Relaxed structures from a DFT study of gaseous RuO2Br; name: bromodioxoruthenium

They can include metastable forms and fragments. An ion may have rearranged or come apart. Learned potentials proposed many of the starting structures.

The neutral form of RuO2Br (1 Br, 2 O and 1 Ru atoms, doublet), relaxed in ωB97X-D3(BJ):
4
pbc="F F F"
Ru 0.074 0.089 -0.197
O 0.714 -0.987 -1.258
O -0.106 1.712 -0.353
Br -0.682 -0.813 1.808

The cation of RuO2Br (1 Br, 2 O and 1 Ru atoms, charge +1, triplet), relaxed in ωB97X-D3(BJ):
4
pbc="F F F"
Ru 0.245 0.103 -0.061
O 0.912 -0.936 -1.119
O 0.045 1.707 -0.235
Br -1.202 -0.874 1.415

The anion of RuO2Br (1 Br, 2 O and 1 Ru atoms, charge -1, singlet), relaxed in ωB97X-D3(BJ):
4
pbc="F F F"
Ru 0.101 0.098 -0.279
O 0.659 -1.18 -1.192
O -0.069 1.749 -0.434
Br -0.69 -0.667 1.905
